Relaxed structures: amorphous Ge32Sn13Te55

A learned potential made each cell by melting and quenching, and DFT then relaxed it at 0 K.

A cell of the glass, with its volume free (Ge32Sn13Te55), relaxed in r2SCAN+rVV10:
100
Lattice="14.6264 0 0 0 14.6264 0 0 0 14.6264" pbc="T T T"
Sn 12.467 10.267 0.014
Ge 6.109 4.2 0.128
Te 1.685 6.003 0.624
Te 1.653 9.809 0.624
Te 13.825 3.495 0.701
Te 14.46 13.52 0.73
Te 8.495 7.074 0.844
Te 9.968 11.029 1.218
Te 3.982 12.951 1.295
Te 12.564 7.637 1.403
Sn 8.539 4.264 1.554
Ge 11.649 2.58 1.788
Te 5.862 9.559 1.755
Te 7.761 14.189 1.93
Te 4.619 4.898 2.233
Ge 14.209 11.313 2.338
Ge 1.807 14.041 2.341
Ge 5.414 0.864 2.398
Te 2.35 1.944 2.574
Te 11.531 0.116 2.934
Sn 10.383 8.789 3.014
Ge 4.048 10.959 3.077
Te 10.716 4.414 3.406
Te 6.618 3.239 3.513
Sn 6.579 7.323 3.573
Ge 7.972 12.03 3.729
Ge 9.101 1.02 3.833
Te 0.72 8.323 3.791
Te 12.06 10.986 4.382
Te 0.932 12.626 4.414
Te 14.135 4.125 4.689
Sn 2.255 5.811 4.732
Te 5.569 11.988 5.08
Te 4.712 0.033 5.18
Sn 2.51 10.023 5.208
Te 8.339 9.202 5.28
Sn 13.052 0.593 5.475
Sn 1.189 1.941 5.641
Te 4.564 7.594 5.676
Te 8.756 13.713 5.747
Te 12.066 7.299 5.88
Te 3.831 3.245 6.122
Sn 13.956 9.519 6.127
Te 10.949 2.377 6.443
Ge 5.788 5.273 6.751
Sn 10.348 11.394 6.769
Ge 13.569 5.367 6.994
Te 8.794 5.875 7.125
Te 1.335 6.421 7.505
Te 12.449 13.32 7.717
Ge 4.194 0.65 7.959
Ge 11.51 8.937 7.974
Te 7.138 9.489 7.977
Te 7.397 2.59 8.111
Te 1.789 13.784 8.219
Ge 10.6 0.503 8.269
Te 0.34 2.069 8.469
Ge 9.225 8.011 8.546
Te 3.14 11.228 8.635
Ge 2.545 4.151 8.794
Ge 8.107 0.123 8.901
Sn 12.461 3.667 8.98
Ge 9.565 4.088 8.97
Te 5.813 13.178 8.979
Te 4.871 5.847 9.194
Sn 0.694 9.261 9.465
Te 12.902 7.641 9.804
Te 9.609 11.752 10.185
Te 3.877 1.909 10.521
Ge 7.027 10.902 10.526
Te 11.173 1.526 10.622
Ge 6.006 3.75 10.597
Ge 2.367 12.788 10.765
Ge 8.921 7.4 10.925
Ge 1.382 5.043 11.12
Ge 12.844 13.809 11.172
Te 7.945 0.823 11.52
Te 9.099 4.902 11.533
Te 2.062 7.633 11.546
Te 0.116 11.406 11.524
Ge 5.399 14.26 11.54
Te 13.383 4.881 11.731
Te 6.702 8.349 11.789
Te 0.222 0.854 12.022
Ge 9.179 13.176 12.347
Te 10.673 8.81 12.471
Te 4.164 10.563 12.497
Te 4.814 5.365 12.786
Ge 12.88 2.455 13.007
Te 6.979 12.01 13.241
Ge 2.4 4.363 13.325
Te 11.444 13.655 13.541
Ge 0.324 7.869 13.744
Ge 2.032 12.024 13.664
Ge 8.387 9.525 13.9
Ge 10.902 6.544 14.12
Sn 2.47 1.745 14.17
Te 5.432 1.665 14.288
Ge 4.048 8.568 14.36
Te 9.81 2.406 14.53

A cell of the glass, with its volume free (Ge32Sn13Te55), relaxed in r2SCAN+rVV10:
100
Lattice="14.7806 0 0 0 14.7806 0 0 0 14.7806" pbc="T T T"
Ge 5.208 10.339 0.066
Te 9.143 0.346 0.243
Ge 10.186 2.833 0.349
Ge 1.76 14.037 0.465
Te 13.136 9.289 0.728
Ge 14.589 11.589 0.804
Ge 4.236 14.664 0.765
Te 2.627 9.828 0.864
Ge 13.973 4.398 1.238
Te 1.732 5.582 1.152
Te 12.513 1.976 1.38
Te 9.737 7.47 1.36
Te 5.993 12.769 1.426
Ge 8.359 9.732 1.457
Ge 11.325 14.099 1.522
Te 5.784 6.781 1.918
Ge 3.231 7.522 1.952
Te 4.488 2.201 2.149
Te 10.044 11.632 2.066
Te 8.844 3.661 2.518
Ge 7.934 1.048 2.739
Ge 3.607 11.986 2.872
Te 1.112 0.149 3.248
Ge 6.645 8.932 3.262
Te 12.876 5.511 3.391
Sn 13.942 8.895 3.561
Te 13.712 11.895 3.623
Sn 11.458 3.013 4.129
Ge 10.042 6.594 4.061
Ge 3.341 1.112 4.235
Ge 4.565 10.052 4.238
Ge 1.394 12.465 4.422
Te 9.935 0.266 4.51
Te 2.907 7.999 4.481
Ge 0.654 3.743 4.696
Te 11.206 8.987 4.813
Ge 10.309 12.213 4.769
Te 4.896 13.784 4.772
Sn 4.794 4.85 5.18
Te 7.498 7.388 5.242
Te 13.862 1.658 5.557
Te 6.971 2.857 5.604
Te 7.932 11.502 5.962
Te 2.852 2.743 6.226
Sn 7.612 0.064 6.543
Te 10.502 4.573 6.542
Te 0.101 9.615 6.674
Te 0.246 5.465 6.764
Te 12.328 13.104 6.76
Te 4.452 10.263 6.864
Ge 8.886 9.158 7.04
Te 1.387 13.529 7.007
Ge 4.003 12.855 7.093
Sn 12.446 8.252 7.414
Ge 12.782 4.778 7.859
Te 5.308 6.01 7.855
Sn 7.602 3.962 8.198
Te 13.407 2.155 8.296
Ge 14.54 11.73 8.403
Ge 11.605 0.052 8.546
Te 11.055 10.514 8.859
Te 5.558 13.946 8.862
Te 9.156 0.815 8.951
Sn 1.538 7.828 8.981
Sn 8.186 12.169 9.093
Te 7.257 9.305 9.369
Te 2.374 10.633 9.351
Te 4.72 3.746 9.494
Te 9.895 6.251 9.829
Ge 12.51 5.988 10.055
Ge 9.68 8.803 10.367
Te 13.781 8.208 10.533
Te 2.052 14.679 10.643
Te 12.641 13.979 10.725
Te 0.862 3.945 11.063
Ge 6.225 5.117 11.383
Te 3.041 7.403 11.745
Ge 14.773 1.362 11.829
Te 7.913 2.945 11.82
Ge 2.678 9.918 11.804
Te 11.709 2.456 11.939
Ge 13.254 4.51 11.881
Sn 3.392 2.258 12.142
Sn 11.485 11.649 12.08
Te 8.572 12.261 12.401
Te 4.57 11.627 12.483
Te 0.46 11.12 12.632
Te 6.4 8.395 12.819
Ge 2.272 13.169 12.824
Te 10.487 8.657 12.893
Ge 9.97 4.335 12.983
Te 5.433 0.437 13.282
Te 4.632 4.75 13.587
Ge 8.325 9.969 13.66
Sn 0.454 7.656 14.038
Te 12.762 5.885 14.064
Te 12.901 13.307 14.219
Te 1.377 1.741 14.253
Sn 7.629 6.229 14.402
Sn 6.661 2.846 14.454

A cell of the glass, with its volume free (Ge32Sn13Te55), relaxed in r2SCAN+rVV10:
100
Lattice="14.7105 0 0 0 14.7105 0 0 0 14.7105" pbc="T T T"
Ge 8.186 6.207 0.028
Ge 2.691 9.921 0.121
Te 10.519 13.209 0.253
Te 14.352 4.133 0.75
Ge 6.788 1.314 0.815
Te 10.474 5.167 1.31
Te 14.668 0.451 1.44
Te 2.518 7.369 1.391
Sn 12.179 7.683 1.391
Ge 1.194 12.855 1.447
Te 14.525 10.637 1.546
Sn 11.21 0.847 1.844
Ge 6.594 9.16 1.766
Ge 8.912 9.897 1.8
Ge 8.962 12.318 2.05
Te 4.468 1.48 2.349
Te 6.52 13.247 2.348
Te 6.878 6.672 2.39
Te 8.552 2.151 2.71
Sn 4.076 4.46 3.1
Sn 14.407 5.165 3.73
Te 10.265 8.873 3.823
Sn 12.72 11.191 3.837
Te 2.364 12.925 3.794
Ge 11.214 5.785 3.901
Te 1.638 2.984 4.034
Sn 2.32 9.617 3.962
Te 5.971 10.489 4.001
Te 10.162 13.177 4.211
Ge 7.766 0.106 4.419
Te 12.261 3.265 4.413
Ge 5.479 1.328 4.88
Te 14.352 8.831 4.982
Te 14.609 13.243 5.063
Te 8.898 5.42 5.217
Te 2.96 6.769 5.224
Te 6.191 8.071 5.564
Te 5.398 3.827 5.732
Sn 8.936 11.063 5.978
Ge 8.868 8.023 6.127
Ge 0.52 6.421 6.279
Te 3.571 0.465 6.489
Ge 2.73 3.098 6.53
Te 9.861 0.962 6.582
Te 3.116 10.582 6.793
Te 6.714 12.785 6.904
Sn 0.178 10.986 7.247
Sn 12.001 3.722 7.271
Te 11.534 11.703 7.264
Ge 4.029 8.074 7.376
Te 12.204 6.72 7.494
Ge 13.303 0.09 7.6
Sn 8.969 3.68 7.731
Te 14.573 2.526 7.803
Ge 8.248 14.38 8.187
Ge 9.938 7.635 8.77
Te 6.496 1.533 8.851
Te 1.369 6.652 8.88
Te 7.169 6.077 9.043
Te 0.603 13.532 8.961
Ge 11.132 9.885 9.087
Te 6.678 9.847 9.705
Ge 13.581 6.884 9.819
Sn 3.589 0.84 9.864
Te 11.941 0.284 10.088
Te 4.945 4.663 10.177
Te 13.548 9.696 10.171
Te 3.957 12.694 10.193
Ge 9.598 13.717 10.236
Ge 1.332 3.972 10.385
Ge 13.225 12.611 10.433
Sn 4.371 8.159 10.618
Te 10 3.447 10.694
Ge 6.562 12.331 10.743
Te 13.465 4.394 10.995
Ge 7.852 2.067 11.058
Te 10.153 11.295 11.147
Te 10.419 7.225 11.394
Ge 8.399 5.493 11.487
Te 0.867 1.356 11.902
Ge 8.031 9.384 12.103
Ge 1.94 12.406 12.133
Ge 6.148 3.407 12.186
Te 2.191 9.605 12.205
Te 8.521 0.007 12.433
Te 4.654 1.286 12.659
Te 2.529 5.234 12.65
Te 5.902 7.547 13.042
Te 13.58 12.59 13.084
Te 6.74 11.626 13.435
Te 13.644 7.593 13.506
Ge 12.404 4.852 13.642
Ge 13.841 0.416 13.667
Te 11.722 1.905 13.768
Sn 2.385 2.584 14.11
Ge 5.213 9.679 14.435
Ge 0.905 6.223 14.474
Te 10.375 9.329 14.495
Te 3.215 13.034 14.502
Te 6.379 4.088 14.686

A cell of the glass, with its volume free (Ge32Sn13Te55), relaxed in r2SCAN+rVV10:
100
Lattice="14.6462 0 0 0 14.6462 0 0 0 14.6462" pbc="T T T"
Sn 10.964 7.096 0.005
Te 0.838 10.065 0.003
Ge 12.879 10.704 0.004
Te 8.986 9.49 0.157
Te 7.294 5.629 0.504
Ge 4.153 10.904 0.783
Te 4.555 1.913 0.867
Ge 6.778 8.321 0.923
Sn 7.133 0.675 1.345
Te 9.457 13.033 1.386
Te 2.541 13.065 1.918
Ge 11.447 11.417 2.071
Te 3.552 7.032 2.369
Te 13.386 8.148 2.412
Sn 10.808 1.213 2.627
Ge 5.5 5.027 2.555
Ge 0.247 10.3 2.616
Te 0.983 1.875 2.741
Te 8.297 2.785 2.911
Te 5.938 10.202 2.855
Ge 3.557 0.7 3.12
Te 2.185 4.476 3.159
Sn 13.9 5.017 3.175
Te 13.525 12.609 3.264
Te 10.697 5.939 3.417
Te 6.277 13.676 3.773
Te 10.215 10.232 4.057
Ge 3.683 11.96 4.174
Te 6.985 6.634 4.294
Ge 4.761 8.286 4.376
Te 1.952 9.817 4.489
Te 12.348 2.545 4.897
Te 9.905 14.239 4.885
Te 4.892 2.632 5.039
Sn 12.108 8.144 4.997
Ge 7.361 1.189 5.168
Sn 0.216 0.828 5.419
Ge 11.86 12.077 5.722
Ge 11.362 4.939 5.812
Te 13.994 6.061 5.896
Te 2.68 13.882 6.009
Ge 5.621 12.528 6.233
Sn 6.203 4.849 6.422
Te 7.24 10.244 6.425
Te 8.893 3.482 6.534
Ge 10.902 1.232 6.835
Te 3.32 5.99 6.864
Te 13.572 10.033 6.896
Ge 4.926 8.474 6.986
Te 1.249 2.909 7.089
Te 10.197 7.848 7.175
Sn 4.24 1.339 7.641
Te 13.205 14.166 7.567
Te 3.033 10.437 7.661
Te 6.8 14.451 7.681
Ge 0.834 12.403 7.971
Sn 1.186 7.949 8.137
Te 10.082 12.196 8.149
Te 6.879 6.654 8.648
Te 12.164 3.319 8.877
Ge 11.758 9.297 8.893
Ge 7.907 10.763 8.906
Sn 9.499 5.224 8.964
Ge 0.029 2.477 9.353
Sn 4.248 5.479 9.614
Te 2.491 13.907 9.849
Te 7.915 2.834 9.899
Te 13.312 7.043 9.86
Te 5.828 11.949 10.143
Ge 11.072 13.773 10.07
Ge 3.653 10.413 10.214
Ge 10.547 1.686 10.364
Te 8.489 8.71 10.424
Te 14.59 11.1 10.525
Te 1.154 4.522 10.61
Te 3.025 7.901 10.791
Ge 0.398 0.512 10.922
Ge 13.308 13.311 11.256
Te 4.636 1.768 11.454
Ge 12.527 4.827 11.688
Ge 2.26 11.922 11.757
Te 9.636 12.611 11.965
Ge 6.65 3.384 12.199
Te 9.872 5.553 12.271
Ge 2.658 3.253 12.35
Ge 14.277 7.996 12.36
Te 11.953 2.174 12.648
Sn 7.253 10.541 12.579
Te 11.853 9.256 12.731
Ge 5.899 5.89 12.806
Te 0.98 1.513 13.363
Te 8.292 1.649 13.449
Te 5.092 8.707 13.528
Te 3.406 5.301 13.756
Sn 3.667 14.325 13.76
Te 13.752 5.813 13.948
Ge 10.578 14.225 13.865
Te 13.215 13.273 13.984
Ge 10.132 3.542 14.215
Te 6.053 12.605 14.51

A cell of the glass, with its volume free (Ge32Sn13Te55), relaxed in r2SCAN+rVV10:
100
Lattice="14.6746 0 0 0 14.6746 0 0 0 14.6746" pbc="T T T"
Te 11.422 2.437 0.085
Sn 9.258 0.343 0.269
Te 7.567 10.082 0.374
Te 14.176 9.992 0.549
Te 13.656 13.94 0.477
Te 9.635 6.021 0.661
Te 2.311 5.56 1.124
Ge 5.429 11.557 1.285
Te 3.122 9.452 1.432
Te 6.394 6.388 1.584
Ge 9.95 3.738 1.82
Te 4.038 1.686 2.014
Te 7.76 2.394 2.103
Te 0.053 2.781 2.225
Te 10.627 11.456 2.227
Ge 3.979 7.127 2.342
Te 7.293 13.284 2.429
Sn 1.382 0.155 2.8
Sn 8.924 8.067 2.816
Ge 2.432 3.667 2.898
Sn 10.942 14.295 3.006
Te 12.083 7.913 3.156
Te 3.684 12.637 3.367
Te 11.294 3.442 4.062
Ge 12.285 10.467 4.146
Sn 0.547 8.038 4.296
Ge 4.657 1.21 4.587
Ge 5.852 13.624 4.566
Te 13.369 14.172 4.682
Te 5.875 9.667 4.812
Te 3.45 6.955 4.89
Sn 8.533 2.646 5.021
Te 8.328 6.041 4.965
Te 1.854 11.203 4.958
Te 14.419 5.437 5.21
Ge 2.793 4.121 5.398
Te 2.218 1.142 5.48
Sn 11.385 6.217 5.545
Te 9.461 14.326 5.537
Te 5.474 3.386 5.722
Te 10.184 9.631 5.694
Ge 6.625 11.814 6.237
Ge 11.704 1.085 6.313
Ge 6.405 7.416 6.386
Ge 3.636 9.749 6.521
Te 0.142 9.387 6.948
Sn 13.111 11.934 6.875
Te 14.199 2.843 7.37
Ge 8.784 11.128 7.366
Ge 1.283 5.057 7.559
Te 0.945 13.364 7.82
Te 9.951 3.413 8.091
Sn 12.324 7.951 8.174
Te 4.81 11.851 8.155
Te 7.949 8.733 8.316
Ge 3.584 1.629 8.72
Te 3.907 7.36 8.654
Ge 12.427 4.513 8.801
Te 12.069 14.403 8.77
Ge 14.514 0.791 9.055
Te 7.922 14.646 9.115
Te 5.998 2.678 9.508
Ge 9.616 12.33 9.457
Te 14.573 6.624 9.664
Ge 8.565 5.141 9.81
Te 11.795 10.357 9.838
Te 2.242 3.643 10.036
Ge 1.848 8.572 9.992
Ge 2.1 12.193 10.028
Sn 5.729 9.531 10.081
Sn 10.135 1.44 10.409
Te 10.841 6.477 10.578
Ge 6.267 13.38 10.91
Te 3.221 14.605 10.91
Sn 4.651 5.347 11.005
Te 12.751 3.114 11.173
Ge 9.778 8.959 11.19
Ge 1.01 1.486 11.274
Te 7.98 11.284 11.339
Te 14.46 12.181 11.587
Te 7.068 7.227 11.862
Ge 6.254 2.441 12.131
Te 8.707 3.492 12.084
Te 2.416 7.089 12.338
Te 4.03 11.022 12.371
Te 10.699 13.963 12.357
Ge 13.32 0.068 12.535
Ge 0.273 4.447 12.509
Sn 13.541 8.39 12.702
Ge 11.316 4.803 13.126
Te 6.605 0.11 13.258
Te 4.655 3.827 13.536
Ge 3.922 8.764 13.721
Te 10.827 8.89 13.698
Te 0.735 2.287 14.079
Ge 0.578 12.142 14.11
Ge 6.241 8.042 14.197
Te 13.55 5.923 14.295
Ge 11.912 11.421 14.492
Te 3.052 12.825 14.532

A cell of the glass, with its volume free (Ge32Sn13Te55), relaxed in r2SCAN+rVV10:
100
Lattice="14.7291 0 0 0 14.7291 0 0 0 14.7291" pbc="T T T"
Te 9.506 5.437 0.237
Te 1.978 5.852 0.188
Te 14.197 9.305 0.249
Te 11.886 12.577 0.371
Te 5.929 2.981 0.487
Te 5.696 12.553 0.52
Te 1.848 13.157 0.614
Te 8.364 10.007 1.3
Ge 1.855 8.383 1.369
Ge 13.446 5.041 1.531
Sn 11.66 1.166 1.568
Ge 7.618 13.788 1.948
Te 5.824 7.037 1.981
Ge 13.486 11.193 1.982
Sn 10.799 8.196 2.16
Ge 9.965 12.361 2.277
Sn 3.843 4.892 2.374
Ge 6.647 1.365 2.526
Sn 7.861 5.145 2.727
Te 0.474 3.381 2.871
Te 11.324 3.832 2.886
Te 4.152 0.852 3.033
Ge 0.996 12.107 2.981
Te 13.607 7.318 3.139
Ge 6.416 9.76 3.201
Te 3.363 10.765 3.264
Te 10.098 14.712 3.729
Te 11.62 10.553 3.804
Te 13.016 14.698 3.945
Te 6.891 12.363 4.213
Te 2.54 6.832 4.258
Ge 7.958 2.481 4.469
Te 9.462 6.971 4.507
Ge 4.234 13.062 4.634
Te 1.161 14.124 4.696
Ge 0.837 4.969 4.899
Ge 7.958 9.076 5.107
Sn 12.798 2.857 5.195
Te 5.792 3.928 5.421
Te 0.163 10.306 5.464
Te 13.257 6.072 5.651
Ge 2.768 9.667 5.814
Sn 4.26 1.383 6.031
Te 7.115 0.37 6.077
Ge 9.333 10.913 6.331
Te 5.85 8.062 6.376
Te 10.074 3.19 6.51
Ge 3.424 5.894 6.818
Te 1.833 3.602 6.866
Ge 0.403 12.561 7.182
Te 12.434 13.298 7.193
Te 3.732 11.815 7.345
Ge 14.088 8.787 7.591
Ge 7.338 4.368 7.691
Te 10.953 9.301 7.867
Ge 5.552 10.071 7.995
Ge 7.209 1.841 8.259
Te 1.682 7.441 8.351
Te 7.706 11.459 8.484
Ge 14.481 5.511 8.602
Te 1.208 0.477 8.916
Ge 12.15 11.409 8.978
Te 9.132 0.245 9.096
Te 11.467 3.637 9.064
Te 4.927 4.763 9.146
Te 4.981 0.918 9.328
Te 8.352 7.199 9.494
Te 14.641 10.738 9.496
Sn 13.09 0.523 9.762
Te 4.446 8.984 10.08
Te 13.052 7.272 10.303
Ge 5.928 6.852 10.413
Ge 9.904 2.157 10.616
Te 1.287 4.61 10.694
Sn 9.163 9.799 10.658
Te 10.715 12.23 10.991
Ge 1.582 14.386 11.347
Ge 14.299 2.706 11.451
Sn 4.925 2.925 11.46
Te 7.891 3.75 11.496
Sn 10.709 5.949 11.508
Te 3.559 12.729 11.747
Te 14.019 13.303 12.015
Te 6.84 10.438 12.227
Ge 14.645 6.353 12.373
Te 7.38 14.565 12.363
Te 11.133 1.138 12.696
Ge 2.857 7.294 12.768
Te 5.436 6.158 12.901
Te 1.634 1.753 13.029
Te 10.622 8.548 12.961
Te 12.986 4.255 13.247
Ge 1.652 11.235 13.317
Sn 4.757 0.09 13.668
Sn 7.862 7.983 13.922
Ge 8.059 12.193 13.871
Ge 8.303 3.218 14.084
Te 3.603 9.507 14.239
Ge 9.036 0.779 14.312
Sn 14.281 0.121 14.528
